Relaxed structures from a DFT study of an SnS-type monolayer of SnSe

They can include metastable forms, forms that only their symmetry keeps from distorting, and reference structures, such as a clean host or a free molecule. Many lattices were held, and may come from another functional.

A free-standing sheet (2 Se and 2 Sn atoms), relaxed in r2SCAN+rVV10 with the lattice free:
4
Lattice="4.2644 0 0 0 4.2644 0 0 0 17" pbc="T T F"
Sn 2.326 2.132 7.07
Se 0.193 0 7.251
Se 2.326 2.132 9.749
Sn 0.193 0 9.93

A free-standing sheet (2 Se and 2 Sn atoms), relaxed in r2SCAN+rVV10 with the lattice free:
4
Lattice="4.2906 0.0268 0 0.0268 4.2906 0 0 0 17" pbc="T T F"
Sn 2.438 2.244 7.056
Se 0.137 4.207 7.268
Se 2.269 2.075 9.732
Sn 0.279 0.086 9.944

A free-standing sheet (2 Se and 2 Sn atoms), relaxed in r2SCAN:
4
Lattice="4.6086 0 0 0 4.158 0 0 0 17" pbc="T T F"
Sn 2.513 2.079 7.123
Se 0.209 0 7.219
Se 2.513 2.079 9.781
Sn 0.209 0 9.877

A free-standing sheet (2 Se and 2 Sn atoms), relaxed in r2SCAN:
4
Lattice="4.6086 0 0 0 4.158 0 0 0 17" pbc="T T F"
Sn 2.734 2.079 7.019
Se 4.596 0 7.275
Se 2.292 2.079 9.682
Sn 0.431 0 9.94

A free-standing sheet (2 Se and 2 Sn atoms), relaxed in r2SCAN:
4
Lattice="4.6086 0 0 0 4.158 0 0 0 17" pbc="T T F"
Sn 2.164 2.079 7.033
Se 0.241 0 7.286
Se 2.481 2.079 9.714
Sn 0.559 0 9.967

A free-standing sheet (2 Se and 2 Sn atoms), relaxed in r2SCAN with the lattice free:
4
Lattice="4.2859 0 0 0 4.2859 0 0 0 17" pbc="T T F"
Sn 2.337 2.143 7.083
Se 0.194 0 7.239
Se 2.337 2.143 9.761
Sn 0.194 0 9.917

A free-standing sheet (2 Se and 2 Sn atoms), relaxed in r2SCAN with the lattice free:
4
Lattice="4.3202 0.0353 0 0.0353 4.3202 0 0 0 17" pbc="T T F"
Sn 2.471 2.277 7.061
Se 0.134 4.224 7.264
Se 2.276 2.082 9.736
Sn 0.293 0.099 9.939

A free-standing sheet (2 Se and 2 Sn atoms), relaxed in r2SCAN:
4
Lattice="4.6086 0 0 0 4.158 0 0 0 17" pbc="T T F"
Sn 2.513 2.203 7.106
Se 0.209 4.034 7.238
Se 2.513 1.955 9.762
Sn 0.209 0.124 9.894

A free-standing sheet (2 Se and 2 Sn atoms), relaxed in r2SCAN while held at one point of the path of reversal:
4
Lattice="4.6086 0 0 0 4.158 0 0 0 17" pbc="T T F"
Sn 2.162 2.078 7.011
Se 0.241 0 7.266
Se 2.482 2.08 9.692
Sn 0.56 0.001 9.948

A free-standing sheet (8 Se and 8 Sn atoms), loosely relaxed in r2SCAN+rVV10:
16
Lattice="8.9626 0 0 0 8.3516 0 0 0 17" pbc="T T F"
Sn 2.297 2.107 7.035
Sn 6.779 2.107 7.033
Sn 2.298 6.283 7.033
Sn 6.779 6.283 7.034
Se 0.425 0.019 7.291
Se 4.908 0.018 7.294
Se 0.426 4.194 7.294
Se 4.907 4.194 7.29
Se 2.666 2.106 9.705
Se 7.148 2.106 9.704
Se 2.667 6.282 9.704
Se 7.148 6.282 9.705
Sn 0.057 0.018 9.961
Sn 4.539 0.019 9.965
Sn 0.058 4.194 9.965
Sn 4.538 4.194 9.961

A free-standing sheet (8 Se and 8 Sn atoms), loosely relaxed in r2SCAN+rVV10:
16
Lattice="8.9626 0 0 0 8.3516 0 0 0 17" pbc="T T F"
Sn 2.547 2.031 7.079
Sn 6.67 2.031 7.08
Sn 2.188 6.206 7.081
Sn 7.029 6.206 7.08
Se 4.606 0.045 7.254
Se 4.613 4.014 7.255
Se 0.124 4.221 7.254
Se 0.132 8.19 7.256
Se 2.201 2.032 9.747
Se 7.015 2.027 9.748
Se 2.534 6.203 9.749
Se 6.683 6.208 9.747
Sn 0.126 0.062 9.924
Sn 0.125 3.999 9.923
Sn 4.607 4.237 9.924
Sn 4.606 8.175 9.922
